Relaxed structures: CaInN

The outermost plane of In on both faces of a (100) film of CaInN was replaced by Ag, Hg or Tl. The film has 18 atoms in its cell. They relaxed, at the in-plane lattice that an earlier step gave it.

A (100) film of CaInN, about 11 Å thick (on the ordered crystal's own axes), relaxed in PBEsol:
18
Lattice="3.6222 0 0 0 8.1605 0 0 0 22.0555" pbc="T T F"
In 1.811 5.031 6.262
Ca 1.811 0.988 6.683
N 1.811 6.955 6.875
In 0 3.404 8.144
N 0 1.299 8.164
Ca 0 7.022 8.391
Ca 1.811 1.114 10.118
In 1.811 4.824 10.112
N 1.811 6.9 10.249
N 0 1.26 11.807
In 0 3.337 11.943
Ca 0 7.046 11.938
Ca 1.811 1.138 13.665
In 1.811 4.757 13.911
N 1.811 6.862 13.892
N 0 1.206 15.181
Ca 0 7.173 15.372
In 0 3.13 15.793

A (100) film of CaInN, about 11 Å thick (on the ordered crystal's own axes), relaxed in r2SCAN:
18
Lattice="3.6222 0 0 0 8.1605 0 0 0 22.0555" pbc="T T F"
In 1.811 5.029 6.172
Ca 1.811 0.991 6.635
N 1.811 6.942 6.812
N 0 1.31 8.14
In 0 3.411 8.103
Ca 0 7.017 8.351
Ca 1.811 1.116 10.11
In 1.811 4.817 10.094
N 1.811 6.891 10.228
N 0 1.269 11.828
Ca 0 7.044 11.946
In 0 3.343 11.962
Ca 1.811 1.143 13.705
N 1.811 6.851 13.916
In 1.811 4.749 13.953
N 0 1.218 15.244
Ca 0 7.169 15.42
In 0 3.131 15.884

A (100) film of CaInN, about 11 Å thick (on the ordered crystal's own axes), with Ag for the outermost In, relaxed in PBEsol:
18
Lattice="3.6222 0 0 0 8.1605 0 0 0 22.5303" pbc="T T F"
Ca 1.811 0.985 6.915
Ag 1.811 5.005 7.118
N 1.811 7.031 7.156
In 0 3.323 8.268
N 0 1.256 8.447
Ca 0 7.033 8.625
Ca 1.811 1.092 10.324
In 1.811 4.837 10.349
N 1.811 6.885 10.547
N 0 1.275 11.984
In 0 3.324 12.181
Ca 0 7.068 12.206
Ca 1.811 1.127 13.906
N 1.811 6.904 14.083
In 1.811 4.838 14.263
N 0 1.13 15.375
Ag 0 3.155 15.413
Ca 0 7.175 15.615

A (100) film of CaInN, about 11 Å thick (on the ordered crystal's own axes), with Ag for the outermost In, relaxed in r2SCAN:
18
Lattice="3.6222 0 0 0 8.1605 0 0 0 22.5303" pbc="T T F"
Ca 1.811 0.997 6.871
Ag 1.811 4.987 6.977
N 1.811 7.03 7.081
In 0 3.343 8.233
N 0 1.277 8.432
Ca 0 7.028 8.575
Ca 1.811 1.097 10.318
In 1.811 4.83 10.333
N 1.811 6.875 10.517
N 0 1.286 12.013
In 0 3.331 12.197
Ca 0 7.064 12.213
Ca 1.811 1.133 13.956
N 1.811 6.883 14.098
In 1.811 4.818 14.298
N 0 1.131 15.449
Ag 0 3.174 15.553
Ca 0 7.163 15.659

A (100) film of CaInN, about 11 Å thick (on the ordered crystal's own axes), with Hg for the outermost In, relaxed in PBEsol:
18
Lattice="3.6222 0 0 0 8.1605 0 0 0 22.5303" pbc="T T F"
Hg 1.811 5.003 6.818
Ca 1.811 1.006 6.882
N 1.811 7.033 7.067
In 0 3.346 8.279
N 0 1.264 8.41
Ca 0 7.055 8.587
Ca 1.811 1.106 10.341
In 1.811 4.832 10.338
N 1.811 6.89 10.512
N 0 1.27 12.018
In 0 3.329 12.192
Ca 0 7.054 12.189
Ca 1.811 1.106 13.944
N 1.811 6.896 14.121
In 1.811 4.814 14.252
N 0 1.127 15.463
Ca 0 7.155 15.649
Hg 0 3.157 15.712

A (100) film of CaInN, about 11 Å thick (on the ordered crystal's own axes), with Hg for the outermost In, relaxed in r2SCAN:
18
Lattice="3.6222 0 0 0 8.1605 0 0 0 22.5303" pbc="T T F"
Hg 1.811 4.99 6.691
Ca 1.811 1.011 6.832
N 1.811 7.021 7.01
In 0 3.362 8.246
N 0 1.282 8.383
Ca 0 7.048 8.544
Ca 1.811 1.107 10.333
In 1.811 4.826 10.32
N 1.811 6.881 10.49
N 0 1.279 12.041
In 0 3.335 12.21
Ca 0 7.053 12.197
Ca 1.811 1.113 13.986
N 1.811 6.878 14.147
In 1.811 4.798 14.284
N 0 1.14 15.52
Ca 0 7.15 15.698
Hg 0 3.17 15.84

A (100) film of CaInN, about 11 Å thick (on the ordered crystal's own axes), with Tl for the outermost In, relaxed in PBEsol:
18
Lattice="3.6222 0 0 0 8.1605 0 0 0 22.5303" pbc="T T F"
Tl 1.811 5.016 6.389
Ca 1.811 1.023 6.92
N 1.811 7.001 7.106
N 0 1.308 8.419
In 0 3.405 8.425
Ca 0 7.022 8.601
Ca 1.811 1.105 10.352
In 1.811 4.836 10.351
N 1.811 6.904 10.482
N 0 1.257 12.048
In 0 3.325 12.179
Ca 0 7.056 12.178
Ca 1.811 1.139 13.929
In 1.811 4.756 14.105
N 1.811 6.852 14.112
N 0 1.159 15.424
Ca 0 7.138 15.61
Tl 0 3.144 16.142

A (100) film of CaInN, about 11 Å thick (on the ordered crystal's own axes), with Tl for the outermost In, relaxed in r2SCAN:
18
Lattice="3.6222 0 0 0 8.1605 0 0 0 22.5303" pbc="T T F"
Tl 1.811 5.02 6.28
Ca 1.811 1.026 6.872
N 1.811 6.99 7.04
N 0 1.32 8.395
In 0 3.413 8.391
Ca 0 7.014 8.558
Ca 1.811 1.106 10.344
In 1.811 4.83 10.334
N 1.811 6.896 10.462
N 0 1.265 12.069
In 0 3.33 12.196
Ca 0 7.054 12.186
Ca 1.811 1.146 13.972
In 1.811 4.748 14.14
N 1.811 6.84 14.135
N 0 1.171 15.49
Ca 0 7.134 15.658
Tl 0 3.14 16.25
